Relaxed surfaces of Ac3Mg2Au3In (Amm2)

Miller indices refer to the conventional cell with roughly a = 4.4 Å, b = 13.9 Å, c = 8.1 Å. A slab's termination, or an adsorbate's site, needn't be the most stable one. Unless it was free, the lattice is the bulk crystal's, which may come from another functional.

A (010) slab with Ac2Au2 beyond the crystal's formula (8 Ac, 8 Au, 2 In and 4 Mg atoms), relaxed in r2SCAN:
22
Lattice="4.3619 0 0 0 8.1243 0 0 0 31.9431" pbc="T T F"
Au 2.181 7.365 8.289
Ac 0 5.13 8.477
Ac 0 1.13 9.613
Au 2.181 3.539 10.124
Mg 2.181 6.582 10.967
In 2.181 1.262 12.455
Ac 0 4.092 12.494
Au 0 7.37 12.506
Mg 2.181 6.559 14.131
Au 2.181 3.529 14.891
Ac 0 1.082 15.303
Ac 0 5.144 16.64
Au 2.181 7.591 17.052
Mg 2.181 2.496 17.812
Ac 0 0.03 19.449
Au 0 3.308 19.437
In 2.181 5.324 19.488
Mg 2.181 2.52 20.976
Au 2.181 7.601 21.819
Ac 0 5.193 22.33
Ac 0 1.068 23.466
Au 2.181 3.302 23.654

A (010) slab with Ac4Au2 beyond the crystal's formula (16 Ac, 14 Au, 4 In and 8 Mg atoms), relaxed in r2SCAN:
42
Lattice="8.1243 0 0 0 8.7238 0 0 0 31.9431" pbc="T T F"
Au 7.361 6.543 8.285
Ac 5.133 4.374 8.571
Ac 5.133 8.712 8.571
Ac 1.091 0.014 9.647
Ac 1.091 4.347 9.647
Au 3.529 2.181 10.097
Au 3.479 6.543 10.142
Mg 6.585 2.181 10.952
Mg 6.604 6.543 10.995
Au 7.36 0.005 12.523
In 1.25 2.181 12.459
Ac 4.086 4.364 12.506
Au 7.36 4.357 12.523
In 1.256 6.543 12.463
Ac 4.086 8.722 12.506
Mg 6.554 2.181 14.129
Mg 6.556 6.543 14.137
Au 3.518 2.181 14.879
Au 3.51 6.543 14.886
Ac 1.08 0.003 15.317
Ac 1.08 4.359 15.317
Ac 5.142 0.003 16.626
Ac 5.142 4.359 16.626
Au 7.58 2.181 17.064
Au 7.572 6.543 17.057
Mg 2.492 2.181 17.814
Mg 2.494 6.543 17.806
Au 3.297 0.005 19.42
Ac 0.024 4.364 19.437
Au 3.297 4.357 19.42
Ac 0.024 8.722 19.437
In 5.312 2.181 19.484
In 5.318 6.543 19.48
Mg 2.542 6.543 20.948
Mg 2.522 2.181 20.991
Au 7.591 2.181 21.846
Au 7.542 6.543 21.801
Ac 5.153 0.014 22.296
Ac 5.153 4.347 22.296
Ac 1.071 4.374 23.373
Ac 1.071 8.712 23.373
Au 3.299 6.543 23.658

A (010) slab with Ac2 beyond the crystal's formula (8 Ac, 6 Au, 2 In and 4 Mg atoms), relaxed in r2SCAN:
20
Lattice="4.3619 0 0 0 8.1243 0 0 0 30.9916" pbc="T T F"
Ac 0 5.123 8.168
Ac 0 1.067 9.206
Au 2.181 3.478 9.641
Mg 2.181 6.596 10.495
In 2.181 1.244 11.986
Ac 0 4.084 12.039
Au 0 7.344 12.059
Mg 2.181 6.552 13.659
Au 2.181 3.503 14.405
Ac 0 1.072 14.852
Ac 0 5.135 16.14
Au 2.181 7.565 16.586
Mg 2.181 2.49 17.333
Au 0 3.281 18.933
Ac 0 0.021 18.952
In 2.181 5.306 19.006
Mg 2.181 2.533 20.496
Au 2.181 7.54 21.35
Ac 0 5.129 21.786
Ac 0 1.061 22.824

A (010) slab with Ac4Au4Mg4 beyond the crystal's formula (7 Ac, 7 Au, 1 In and 6 Mg atoms), relaxed in r2SCAN:
21
Lattice="4.3619 0 0 0 8.1243 0 0 0 29.7377" pbc="T T F"
Mg 2.181 5.043 7.775
Ac 0 0.171 7.918
Au 0 3.417 8.268
Mg 2.181 2.461 9.605
Au 2.181 7.625 10.073
Ac 0 5.217 10.772
Ac 0 1.021 12.035
Au 2.181 3.508 12.464
Mg 2.181 6.51 13.289
In 2.181 1.162 14.869
Ac 0 4.012 14.869
Au 0 7.281 14.869
Mg 2.181 6.51 16.449
Au 2.181 3.508 17.274
Ac 0 1.021 17.702
Ac 0 5.217 18.966
Au 2.181 7.625 19.664
Mg 2.181 2.461 20.133
Au 0 3.417 21.47
Ac 0 0.171 21.82
Mg 2.181 5.043 21.963

A (010) slab with Ac2Au4Mg2 beyond the crystal's formula (14 Ac, 16 Au, 4 In and 10 Mg atoms), relaxed in r2SCAN:
44
Lattice="8.1243 0 0 0 8.7238 0 0 0 31.9431" pbc="T T F"
Au 7.186 1.971 8.438
Au 7.186 6.752 8.438
Ac 5.14 4.362 8.483
Mg 5.196 0 9.019
Ac 1.236 0 9.532
Ac 1.085 4.362 9.583
Au 3.603 2.165 10.136
Au 3.603 6.559 10.136
Mg 6.567 2.169 11.015
Mg 6.567 6.554 11.015
In 1.265 2.161 12.42
In 1.265 6.563 12.42
Ac 4.092 0 12.504
Au 7.408 0 12.526
Ac 4.076 4.362 12.474
Au 7.393 4.362 12.518
Mg 6.556 2.192 14.139
Mg 6.556 6.532 14.139
Au 3.547 2.185 14.896
Au 3.547 6.539 14.896
Ac 1.1 0 15.311
Ac 1.099 4.362 15.281
Ac 5.163 0 16.632
Ac 5.161 4.362 16.662
Au 7.609 2.185 17.047
Au 7.609 6.539 17.047
Mg 2.494 2.192 17.804
Mg 2.494 6.532 17.804
Ac 0.03 0 19.439
Au 3.346 0 19.417
Au 3.331 4.362 19.425
In 5.327 2.161 19.523
Ac 0.014 4.362 19.469
In 5.327 6.563 19.523
Mg 2.504 2.169 20.928
Mg 2.504 6.554 20.928
Au 7.665 2.165 21.807
Au 7.665 6.559 21.807
Ac 5.298 0 22.411
Ac 5.147 4.362 22.36
Mg 1.134 0 22.924
Au 3.124 1.971 23.505
Ac 1.077 4.362 23.46
Au 3.124 6.752 23.505

A (010) slab with Ac2Mg2 beyond the crystal's formula (14 Ac, 12 Au, 4 In and 10 Mg atoms), relaxed in r2SCAN:
40
Lattice="8.1243 0 0 0 8.7238 0 0 0 30.9916" pbc="T T F"
Ac 5.146 4.362 8.162
Mg 5.017 0 8.667
Ac 1.12 0 9.182
Ac 1.113 4.362 9.251
Au 3.542 2.164 9.644
Au 3.542 6.559 9.644
Mg 6.563 2.127 10.444
Mg 6.563 6.596 10.444
In 1.223 2.154 11.972
Ac 4.062 4.362 12.025
Au 7.322 4.362 12.018
In 1.223 6.57 11.972
Ac 4.065 0 12.067
Au 7.352 0 12.077
Mg 6.541 2.196 13.638
Mg 6.541 6.528 13.638
Au 3.512 2.191 14.416
Au 3.512 6.533 14.416
Ac 1.071 4.362 14.819
Ac 1.082 0 14.87
Ac 5.144 0 16.122
Ac 5.133 4.362 16.173
Au 7.574 2.191 16.576
Au 7.574 6.533 16.576
Mg 2.479 2.196 17.353
Mg 2.479 6.528 17.353
Ac 0.003 0 18.925
Au 3.29 0 18.915
In 5.285 2.154 19.02
Ac 0 4.362 18.967
Au 3.26 4.362 18.974
In 5.285 6.57 19.02
Mg 2.501 2.127 20.547
Mg 2.501 6.596 20.547
Au 7.605 2.164 21.347
Au 7.605 6.559 21.347
Ac 5.175 4.362 21.741
Ac 5.182 0 21.81
Mg 0.955 0 22.325
Ac 1.084 4.362 22.83

A (010) slab with Ac5Au5In beyond the crystal's formula (8 Ac, 8 Au, 2 In and 2 Mg atoms), relaxed in r2SCAN:
20
Lattice="4.3619 0 0 0 8.1243 0 0 0 31.9431" pbc="T T F"
Ac 0 5.214 8.805
Ac 0 0.967 9.825
Au 2.181 3.332 10.166
Au 2.181 6.646 10.648
In 2.181 1.454 12.546
Ac 0 4.34 12.462
Au 0 7.597 12.674
Mg 2.181 6.774 14.067
Au 2.181 3.721 14.819
Ac 0 1.299 15.389
Ac 0 5.361 16.555
Au 2.181 7.783 17.124
Mg 2.181 2.711 17.877
Au 0 3.534 19.269
In 2.181 5.516 19.397
Ac 0 0.278 19.482
Au 2.181 2.583 21.295
Au 2.181 7.394 21.777
Ac 0 5.029 22.118
Ac 0 1.152 23.139

A (010) slab with Ac2In4 beyond the crystal's formula (14 Ac, 12 Au, 8 In and 8 Mg atoms), relaxed in r2SCAN:
42
Lattice="8.1243 0 0 0 8.7238 0 0 0 29.7377" pbc="T T F"
In 3.438 0 7.525
In 5.269 2.353 7.733
In 5.269 6.371 7.733
Ac 7.866 0 7.809
Ac 0.034 4.362 7.887
Au 3.302 4.362 8.363
Mg 2.442 2.068 9.489
Mg 2.442 6.655 9.489
Au 7.623 2.17 10.15
Au 7.623 6.554 10.15
Ac 5.178 0 10.827
Ac 5.202 4.362 10.815
Ac 1.024 0 12.023
Ac 1.081 4.362 11.968
Au 3.496 2.163 12.483
Au 3.496 6.561 12.483
Mg 6.571 2.193 13.281
Mg 6.571 6.531 13.281
Ac 4.031 0 14.869
Au 7.315 0 14.869
In 1.23 2.204 14.869
Ac 4.044 4.362 14.869
Au 7.343 4.362 14.869
In 1.23 6.52 14.869
Mg 6.571 2.193 16.457
Mg 6.571 6.531 16.457
Au 3.496 2.163 17.255
Au 3.496 6.561 17.255
Ac 1.024 0 17.715
Ac 1.081 4.362 17.77
Ac 5.178 0 18.911
Ac 5.202 4.362 18.922
Au 7.623 2.17 19.588
Au 7.623 6.554 19.588
Mg 2.442 2.068 20.249
Mg 2.442 6.655 20.249
Au 3.302 4.362 21.375
Ac 7.866 0 21.928
Ac 0.034 4.362 21.851
In 5.269 2.353 22.004
In 5.269 6.371 22.004
In 3.438 0 22.212

A (010) slab with Ac4Au2In4Mg2 beyond the crystal's formula (7 Ac, 5 Au, 5 In and 4 Mg atoms), relaxed in r2SCAN:
21
Lattice="4.3619 0 0 0 8.1243 0 0 0 29.7377" pbc="T T F"
In 0 3.368 7.604
In 2.181 5.307 7.846
Ac 0 7.977 7.831
Mg 2.181 2.46 9.499
Au 2.181 7.629 10.156
Ac 0 5.176 10.82
Ac 0 1.045 11.995
Au 2.181 3.489 12.488
Mg 2.181 6.569 13.285
In 2.181 1.234 14.869
Ac 0 4.036 14.869
Au 0 7.339 14.869
Mg 2.181 6.569 16.453
Au 2.181 3.489 17.25
Ac 0 1.045 17.743
Ac 0 5.176 18.917
Au 2.181 7.629 19.581
Mg 2.181 2.46 20.239
In 2.181 5.307 21.892
Ac 0 7.977 21.907
In 0 3.368 22.134

A (001) slab (6 Ac, 6 Au, 2 In and 4 Mg atoms), relaxed in r2SCAN with the first 8 atoms held:
18
Lattice="4.3619 0 0 0 13.9377 0 0 0 22.6715" pbc="T T F"
Au 2.181 4.587 9.698
Au 2.181 9.351 9.698
Au 0 0 9.927
Mg 2.181 1.604 10.709
Mg 2.181 12.334 10.709
In 2.181 6.969 11.962
Ac 0 4.111 12.13
Ac 0 9.826 12.13
In 2.181 0 7.92
Ac 0 2.723 8.168
Ac 0 11.215 8.168
Ac 0 6.969 9.18
Ac 0 0 13.271
Au 2.181 2.431 13.565
Au 2.181 11.507 13.565
Au 0 6.969 13.925
Mg 2.181 5.347 14.678
Mg 2.181 8.59 14.678

A (001) slab (6 Ac, 6 Au, 2 In and 4 Mg atoms), relaxed in r2SCAN with the first 9 atoms held:
18
Lattice="4.3619 0 0 0 13.9377 0 0 0 22.6715" pbc="T T F"
In 2.181 0 6.67
Ac 0 2.723 6.918
Ac 0 11.215 6.918
Ac 0 6.969 7.93
Au 2.181 4.587 8.448
Au 2.181 9.351 8.448
Au 0 0 8.677
Mg 2.181 1.604 9.459
Mg 2.181 12.334 9.459
In 2.181 6.969 10.566
Ac 0 4.119 10.827
Ac 0 9.819 10.827
Ac 0 0 12.012
Au 2.181 2.438 12.282
Au 2.181 11.499 12.282
Au 0 6.969 12.571
Mg 2.181 5.36 13.342
Mg 2.181 8.578 13.342

A (001) slab (6 Ac, 6 Au, 2 In and 4 Mg atoms), relaxed in r2SCAN with the first 9 atoms held:
18
Lattice="4.3619 0 0 0 13.9377 0 0 0 22.6715" pbc="T T F"
Mg 2.181 5.347 6.744
Mg 2.181 8.59 6.744
Au 0 6.969 7.496
Au 2.181 2.431 7.857
Au 2.181 11.507 7.857
Ac 0 0 8.15
Ac 0 4.111 9.291
Ac 0 9.826 9.291
In 2.181 6.969 9.459
Mg 2.181 1.575 10.636
Mg 2.181 12.363 10.636
Au 0 0 11.318
Au 2.181 4.55 11.689
Au 2.181 9.388 11.689
Ac 0 6.969 12.223
Ac 0 2.693 13.193
Ac 0 11.244 13.193
In 2.181 0 13.41

A (001) slab with O added as an adsorbate (12 Ac, 12 Au, 4 In, 8 Mg and 1 O atoms), relaxed in r2SCAN with the first 18 atoms held:
37
Lattice="8.7238 0 0 0 13.9377 0 0 0 22.6715" pbc="T T F"
Mg 2.181 5.347 6.744
Mg 6.543 5.347 6.744
Mg 2.181 8.59 6.744
Mg 6.543 8.59 6.744
Au 0 6.969 7.496
Au 4.362 6.969 7.496
Au 2.181 2.431 7.857
Au 6.543 2.431 7.857
Au 2.181 11.507 7.857
Au 6.543 11.507 7.857
Ac 0 0 8.15
Ac 4.362 0 8.15
Ac 0 4.111 9.291
Ac 4.362 4.111 9.291
Ac 0 9.826 9.291
Ac 4.362 9.826 9.291
In 2.181 6.969 9.459
In 6.543 6.969 9.459
Mg 6.543 1.544 10.635
Mg 2.181 1.58 10.598
Mg 2.181 12.386 10.56
Mg 6.543 12.37 10.691
Au 0.039 13.923 11.398
Au 4.323 13.923 11.398
Au 2.181 9.335 11.602
Au 2.181 4.553 11.716
Au 6.543 4.608 11.673
Au 6.543 9.404 11.672
Ac 4.376 6.984 12.229
Ac 8.709 6.984 12.229
Ac 4.42 2.764 13.192
Ac 8.665 2.764 13.192
Ac 0.121 11.276 13.323
Ac 4.241 11.276 13.323
In 6.543 0.047 13.467
In 2.181 0.226 13.485
O 2.181 12.021 14.072

A (001) slab with O added as an adsorbate (12 Ac, 12 Au, 4 In, 8 Mg and 1 O atoms), relaxed in r2SCAN with the first 18 atoms held:
37
Lattice="8.7238 0 0 0 13.9377 0 0 0 22.6715" pbc="T T F"
Mg 2.181 5.347 6.744
Mg 6.543 5.347 6.744
Mg 2.181 8.59 6.744
Mg 6.543 8.59 6.744
Au 0 6.969 7.496
Au 4.362 6.969 7.496
Au 2.181 2.431 7.857
Au 6.543 2.431 7.857
Au 2.181 11.507 7.857
Au 6.543 11.507 7.857
Ac 0 0 8.15
Ac 4.362 0 8.15
Ac 0 4.111 9.291
Ac 4.362 4.111 9.291
Ac 0 9.826 9.291
Ac 4.362 9.826 9.291
In 2.181 6.969 9.459
In 6.543 6.969 9.459
Mg 2.197 12.364 10.635
Mg 6.526 12.364 10.635
Mg 2.128 1.589 10.699
Mg 6.596 1.589 10.699
Au 4.362 0.031 11.331
Au 0 13.897 11.334
Au 2.275 4.496 11.539
Au 6.449 4.496 11.539
Au 2.195 9.407 11.702
Au 6.529 9.407 11.702
Ac 4.362 7.023 12.162
Ac 0 6.815 12.564
Ac 4.362 2.633 13.227
Ac 0 11.226 13.203
Ac 4.362 11.286 13.203
In 2.119 0.039 13.426
In 6.605 0.039 13.426
Ac 0 3.01 13.473
O 0 5.174 14.039

A (001) slab with OH added as an adsorbate (12 Ac, 12 Au, 1 H, 4 In, 8 Mg and 1 O atoms), relaxed in r2SCAN with the first 18 atoms held:
38
Lattice="8.7238 0 0 0 13.9377 0 0 0 22.6715" pbc="T T F"
Mg 2.181 5.347 6.744
Mg 6.543 5.347 6.744
Mg 2.181 8.59 6.744
Mg 6.543 8.59 6.744
Au 0 6.969 7.496
Au 4.362 6.969 7.496
Au 2.181 2.431 7.857
Au 6.543 2.431 7.857
Au 2.181 11.507 7.857
Au 6.543 11.507 7.857
Ac 0 0 8.15
Ac 4.362 0 8.15
Ac 0 4.111 9.291
Ac 4.362 4.111 9.291
Ac 0 9.826 9.291
Ac 4.362 9.826 9.291
In 2.181 6.969 9.459
In 6.543 6.969 9.459
Mg 2.192 12.37 10.633
Mg 6.531 12.368 10.634
Mg 2.146 1.581 10.673
Mg 6.579 1.579 10.671
Au 4.361 0.017 11.339
Au 0.001 13.912 11.332
Au 2.235 4.525 11.583
Au 6.505 4.536 11.596
Au 2.174 9.375 11.714
Au 6.542 9.383 11.719
Ac 4.359 7.004 12.181
Ac 8.706 6.854 12.469
Ac 4.371 2.665 13.201
Ac -0.001 11.222 13.194
Ac 4.358 11.288 13.203
In 2.114 0.042 13.436
In 6.607 0.038 13.432
Ac 8.722 2.911 13.353
O 0.053 5.235 14.331
H 0.725 5.409 15.001

A (001) slab (12 Ac, 12 Au, 4 In and 8 Mg atoms), relaxed in HSE06+D4 with the first 18 atoms held:
36
Lattice="8.7238 0 0 0 13.9377 0 0 0 22.6715" pbc="T T F"
Mg 2.181 5.347 6.744
Mg 6.543 5.347 6.744
Mg 2.181 8.59 6.744
Mg 6.543 8.59 6.744
Au 0 6.969 7.496
Au 4.362 6.969 7.496
Au 2.181 2.431 7.857
Au 6.543 2.431 7.857
Au 2.181 11.507 7.857
Au 6.543 11.507 7.857
Ac 0 0 8.15
Ac 4.362 0 8.15
Ac 0 4.111 9.291
Ac 4.362 4.111 9.291
Ac 0 9.826 9.291
Ac 4.362 9.826 9.291
In 2.181 6.969 9.459
In 6.543 6.969 9.459
Mg 2.181 1.584 10.58
Mg 6.543 1.584 10.58
Mg 2.181 12.354 10.58
Mg 6.543 12.354 10.58
Au 0 0 11.254
Au 4.362 0 11.254
Au 2.181 4.569 11.605
Au 6.543 4.569 11.605
Au 2.181 9.369 11.605
Au 6.543 9.369 11.605
Ac 0 6.969 12.169
Ac 4.362 6.969 12.169
Ac 0 2.695 13.073
Ac 4.362 2.695 13.073
Ac 0 11.243 13.073
Ac 4.362 11.243 13.073
In 2.181 0 13.327
In 6.543 0 13.327

A (001) slab with O added as an adsorbate (12 Ac, 12 Au, 4 In, 8 Mg and 1 O atoms), relaxed in HSE06+D4 with the first 18 atoms held:
37
Lattice="8.7238 0 0 0 13.9377 0 0 0 22.6715" pbc="T T F"
Mg 2.181 5.347 6.744
Mg 6.543 5.347 6.744
Mg 2.181 8.59 6.744
Mg 6.543 8.59 6.744
Au 0 6.969 7.496
Au 4.362 6.969 7.496
Au 2.181 2.431 7.857
Au 6.543 2.431 7.857
Au 2.181 11.507 7.857
Au 6.543 11.507 7.857
Ac 0 0 8.15
Ac 4.362 0 8.15
Ac 0 4.111 9.291
Ac 4.362 4.111 9.291
Ac 0 9.826 9.291
Ac 4.362 9.826 9.291
In 2.181 6.969 9.459
In 6.543 6.969 9.459
Mg 2.181 1.601 10.537
Mg 2.181 12.38 10.498
Mg 6.543 1.56 10.572
Mg 6.543 12.364 10.624
Au 0.04 13.93 11.301
Au 4.322 13.93 11.301
Au 2.181 9.299 11.503
Au 2.181 4.571 11.617
Au 6.543 4.627 11.577
Au 6.543 9.369 11.576
Ac 4.378 6.977 12.163
Ac 8.708 6.977 12.163
Ac 4.425 2.758 13.069
Ac 8.66 2.758 13.069
Ac 0.12 11.292 13.179
Ac 4.242 11.292 13.179
In 6.543 0.049 13.345
In 2.181 0.224 13.364
O 2.181 12.019 13.91

A (001) slab with OH added as an adsorbate (12 Ac, 12 Au, 1 H, 4 In, 8 Mg and 1 O atoms), relaxed in HSE06+D4 with the first 18 atoms held:
38
Lattice="8.7238 0 0 0 13.9377 0 0 0 22.6715" pbc="T T F"
Mg 2.181 5.347 6.744
Mg 6.543 5.347 6.744
Mg 2.181 8.59 6.744
Mg 6.543 8.59 6.744
Au 0 6.969 7.496
Au 4.362 6.969 7.496
Au 2.181 2.431 7.857
Au 6.543 2.431 7.857
Au 2.181 11.507 7.857
Au 6.543 11.507 7.857
Ac 0 0 8.15
Ac 4.362 0 8.15
Ac 0 4.111 9.291
Ac 4.362 4.111 9.291
Ac 0 9.826 9.291
Ac 4.362 9.826 9.291
In 2.181 6.969 9.459
In 6.543 6.969 9.459
Mg 2.147 1.595 10.606
Mg 6.579 1.593 10.602
Mg 2.192 12.357 10.569
Mg 6.532 12.354 10.569
Au 4.361 0.02 11.256
Au 0.002 13.921 11.25
Au 2.241 4.547 11.492
Au 6.499 4.556 11.5
Au 2.173 9.351 11.615
Au 6.545 9.363 11.618
Ac 4.363 7.01 12.116
Ac 8.711 6.858 12.364
Ac 4.371 2.658 13.083
Ac 0 11.221 13.064
Ac 4.358 11.283 13.078
Ac 0 2.892 13.206
In 2.12 0.035 13.323
In 6.603 0.032 13.317
O 0.056 5.204 14.18
H 0.712 5.367 14.866

A (001) slab with H added as an adsorbate (12 Ac, 12 Au, 1 H, 4 In and 8 Mg atoms), relaxed in r2SCAN with the first 18 atoms held:
37
Lattice="8.7238 0 0 0 13.9377 0 0 0 22.6715" pbc="T T F"
Mg 2.181 5.347 6.744
Mg 6.543 5.347 6.744
Mg 2.181 8.59 6.744
Mg 6.543 8.59 6.744
Au 0 6.969 7.496
Au 4.362 6.969 7.496
Au 2.181 2.431 7.857
Au 6.543 2.431 7.857
Au 2.181 11.507 7.857
Au 6.543 11.507 7.857
Ac 0 0 8.15
Ac 4.362 0 8.15
Ac 0 4.111 9.291
Ac 4.362 4.111 9.291
Ac 0 9.826 9.291
Ac 4.362 9.826 9.291
In 2.181 6.969 9.459
In 6.543 6.969 9.459
Mg 2.181 1.571 10.608
Mg 6.543 1.556 10.648
Mg 2.181 12.361 10.598
Mg 6.543 12.394 10.641
Au 0.036 0.009 11.385
Au 4.326 0.009 11.385
Au 2.181 4.563 11.684
Au 6.543 4.579 11.677
Au 2.181 9.422 11.716
Au 6.543 9.373 11.687
Ac 4.368 6.978 12.242
Ac 8.717 6.978 12.242
Ac 4.38 2.708 13.203
Ac 8.706 2.708 13.203
Ac 4.41 11.213 13.21
Ac 8.675 11.213 13.21
In 2.181 13.784 13.44
In 6.543 0 13.471
H 2.181 1.728 14.019

A (001) slab with H added as an adsorbate (12 Ac, 12 Au, 1 H, 4 In and 8 Mg atoms), relaxed in r2SCAN with the first 18 atoms held:
37
Lattice="8.7238 0 0 0 13.9377 0 0 0 22.6715" pbc="T T F"
In 2.181 0 6.67
In 6.543 0 6.67
Ac 0 2.723 6.918
Ac 4.362 2.723 6.918
Ac 0 11.215 6.918
Ac 4.362 11.215 6.918
Ac 0 6.969 7.93
Ac 4.362 6.969 7.93
Au 2.181 4.587 8.448
Au 6.543 4.587 8.448
Au 2.181 9.351 8.448
Au 6.543 9.351 8.448
Au 0 0 8.677
Au 4.362 0 8.677
Mg 2.181 1.604 9.459
Mg 6.543 1.604 9.459
Mg 2.181 12.334 9.459
Mg 6.543 12.334 9.459
In 6.543 6.942 10.587
In 2.181 6.966 10.586
Ac 0.024 4.121 10.841
Ac 4.337 4.121 10.841
Ac 4.379 9.78 10.849
Ac 8.707 9.78 10.849
Ac 0.064 0.019 12.066
Ac 4.298 0.019 12.066
Au 6.543 2.429 12.26
Au 2.181 11.427 12.281
Au 6.543 11.515 12.265
Au 2.181 2.462 12.39
Au 0.001 6.933 12.589
Au 4.36 6.933 12.589
H 2.181 0.809 13.354
Mg 2.181 5.295 13.361
Mg 6.543 5.326 13.355
Mg 2.181 8.511 13.358
Mg 6.543 8.526 13.363

A (001) slab with H added as an adsorbate (12 Ac, 12 Au, 1 H, 4 In and 8 Mg atoms), relaxed in r2SCAN with the first 18 atoms held:
37
Lattice="8.7238 0 0 0 13.9377 0 0 0 22.6715" pbc="T T F"
In 2.181 0 6.67
In 6.543 0 6.67
Ac 0 2.723 6.918
Ac 4.362 2.723 6.918
Ac 0 11.215 6.918
Ac 4.362 11.215 6.918
Ac 0 6.969 7.93
Ac 4.362 6.969 7.93
Au 2.181 4.587 8.448
Au 6.543 4.587 8.448
Au 2.181 9.351 8.448
Au 6.543 9.351 8.448
Au 0 0 8.677
Au 4.362 0 8.677
Mg 2.181 1.604 9.459
Mg 6.543 1.604 9.459
Mg 2.181 12.334 9.459
Mg 6.543 12.334 9.459
In 2.181 7.029 10.58
In 6.543 6.981 10.602
Ac 4.375 9.843 10.792
Ac 8.711 9.843 10.792
Ac 0.045 4.173 10.938
Ac 4.317 4.173 10.938
Ac 4.395 13.858 12.043
Ac 8.691 13.858 12.043
Au 2.181 2.116 12.154
Au 6.543 2.393 12.248
Au 2.181 11.483 12.257
Au 6.543 11.453 12.299
H 2.181 4.027 12.582
Au 4.384 7.109 12.604
Au 8.702 7.109 12.604
Mg 6.543 5.508 13.375
Mg 2.181 5.792 13.421
Mg 6.543 8.713 13.372
Mg 2.181 8.791 13.358

A (001) slab with CO added as an adsorbate (12 Ac, 12 Au, 1 C, 4 In, 8 Mg and 1 O atoms), relaxed in r2SCAN with the first 18 atoms held:
38
Lattice="8.7238 0 0 0 13.9377 0 0 0 22.6715" pbc="T T F"
Mg 2.181 5.347 6.744
Mg 6.543 5.347 6.744
Mg 2.181 8.59 6.744
Mg 6.543 8.59 6.744
Au 0 6.969 7.496
Au 4.362 6.969 7.496
Au 2.181 2.431 7.857
Au 6.543 2.431 7.857
Au 2.181 11.507 7.857
Au 6.543 11.507 7.857
Ac 0 0 8.15
Ac 4.362 0 8.15
Ac 0 4.111 9.291
Ac 4.362 4.111 9.291
Ac 0 9.826 9.291
Ac 4.362 9.826 9.291
In 2.181 6.969 9.459
In 6.543 6.969 9.459
Mg 2.182 12.396 10.626
Mg 6.561 12.405 10.638
Mg 2.207 1.604 10.655
Mg 6.541 1.668 10.75
Au 4.379 0.048 11.346
Au 2.119 4.703 11.326
Au 0.012 0.092 11.351
Au 6.527 4.566 11.665
Au 2.183 9.374 11.718
Au 6.558 9.385 11.734
Ac 4.353 6.907 12.426
Ac 8.714 6.945 12.375
Ac 0.012 11.279 13.181
Ac 4.384 11.25 13.184
Ac 0.205 2.926 13.346
In 2.221 0.05 13.393
In 6.548 0.067 13.401
Ac 4.265 2.909 13.428
C 2.136 4.595 13.608
O 3.268 5.25 13.952

A (001) slab with CO added as an adsorbate (12 Ac, 12 Au, 1 C, 4 In, 8 Mg and 1 O atoms), relaxed in r2SCAN with the first 18 atoms held:
38
Lattice="8.7238 0 0 0 13.9377 0 0 0 22.6715" pbc="T T F"
Mg 2.181 5.347 6.744
Mg 6.543 5.347 6.744
Mg 2.181 8.59 6.744
Mg 6.543 8.59 6.744
Au 0 6.969 7.496
Au 4.362 6.969 7.496
Au 2.181 2.431 7.857
Au 6.543 2.431 7.857
Au 2.181 11.507 7.857
Au 6.543 11.507 7.857
Ac 0 0 8.15
Ac 4.362 0 8.15
Ac 0 4.111 9.291
Ac 4.362 4.111 9.291
Ac 0 9.826 9.291
Ac 4.362 9.826 9.291
In 2.181 6.969 9.459
In 6.543 6.969 9.459
Mg 2.194 1.527 10.634
Mg 6.547 1.537 10.631
Mg 2.176 12.276 10.735
Mg 6.568 12.297 10.658
Au 6.551 9.32 11.335
Au 0.018 13.867 11.338
Au 4.376 13.851 11.333
Au 2.203 4.53 11.693
Au 6.525 4.508 11.693
Au 2.245 9.371 11.69
Ac 4.384 6.963 12.319
Ac 8.553 7.092 12.518
Ac 4.356 2.644 13.18
Ac 0.029 2.687 13.173
Ac 4.525 11.101 13.343
Ac 8.608 11.001 13.438
In 2.174 13.853 13.415
In 6.588 13.908 13.378
C 6.948 8.856 13.527
O 6.483 9.888 14.28

A (001) slab with CO added as an adsorbate (12 Ac, 12 Au, 1 C, 4 In, 8 Mg and 1 O atoms), relaxed in r2SCAN with the first 18 atoms held:
38
Lattice="8.7238 0 0 0 13.9377 0 0 0 22.6715" pbc="T T F"
Mg 2.181 5.347 6.744
Mg 6.543 5.347 6.744
Mg 2.181 8.59 6.744
Mg 6.543 8.59 6.744
Au 0 6.969 7.496
Au 4.362 6.969 7.496
Au 2.181 2.431 7.857
Au 6.543 2.431 7.857
Au 2.181 11.507 7.857
Au 6.543 11.507 7.857
Ac 0 0 8.15
Ac 4.362 0 8.15
Ac 0 4.111 9.291
Ac 4.362 4.111 9.291
Ac 0 9.826 9.291
Ac 4.362 9.826 9.291
In 2.181 6.969 9.459
In 6.543 6.969 9.459
Mg 2.181 1.519 10.628
Mg 6.543 1.529 10.627
Mg 2.181 12.261 10.739
Mg 6.543 12.294 10.652
Au 6.543 9.37 11.311
Au 0.003 13.847 11.335
Au 4.359 13.847 11.335
Au 6.543 4.532 11.699
Au 2.181 4.555 11.709
Au 2.181 9.3 11.671
Ac 4.474 7.027 12.429
Ac 8.611 7.027 12.429
Ac 0.017 2.66 13.166
Ac 4.345 2.66 13.166
Ac 4.516 10.99 13.372
Ac 8.57 10.99 13.372
In 2.181 13.833 13.402
In 6.543 13.886 13.365
C 6.543 8.824 13.456
O 6.543 9.942 14.28

A (001) slab (12 Ac, 12 Au, 4 In and 8 Mg atoms), relaxed in r2SCAN with the first 18 atoms held:
36
Lattice="8.7238 0 0 0 13.9377 0 0 0 22.6715" pbc="T T F"
Mg 2.181 5.347 6.744
Mg 6.543 5.347 6.744
Mg 2.181 8.59 6.744
Mg 6.543 8.59 6.744
Au 0 6.969 7.496
Au 4.362 6.969 7.496
Au 2.181 2.431 7.857
Au 6.543 2.431 7.857
Au 2.181 11.507 7.857
Au 6.543 11.507 7.857
Ac 0 0 8.15
Ac 4.362 0 8.15
Ac 0 4.111 9.291
Ac 4.362 4.111 9.291
Ac 0 9.826 9.291
Ac 4.362 9.826 9.291
In 2.181 6.969 9.459
In 6.543 6.969 9.459
Mg 2.181 1.57 10.633
Mg 6.543 1.571 10.635
Mg 2.181 12.371 10.635
Mg 6.543 12.372 10.634
Au 0.001 0.003 11.344
Au 4.362 0.003 11.344
Au 2.181 4.561 11.701
Au 6.543 4.561 11.704
Au 2.182 9.388 11.705
Au 6.543 9.387 11.705
Ac 0 6.973 12.244
Ac 4.363 6.973 12.245
Ac 0.001 2.703 13.198
Ac 4.362 2.703 13.198
Ac 0 11.245 13.201
Ac 4.363 11.245 13.201
In 2.181 0.005 13.436
In 6.544 0.005 13.437
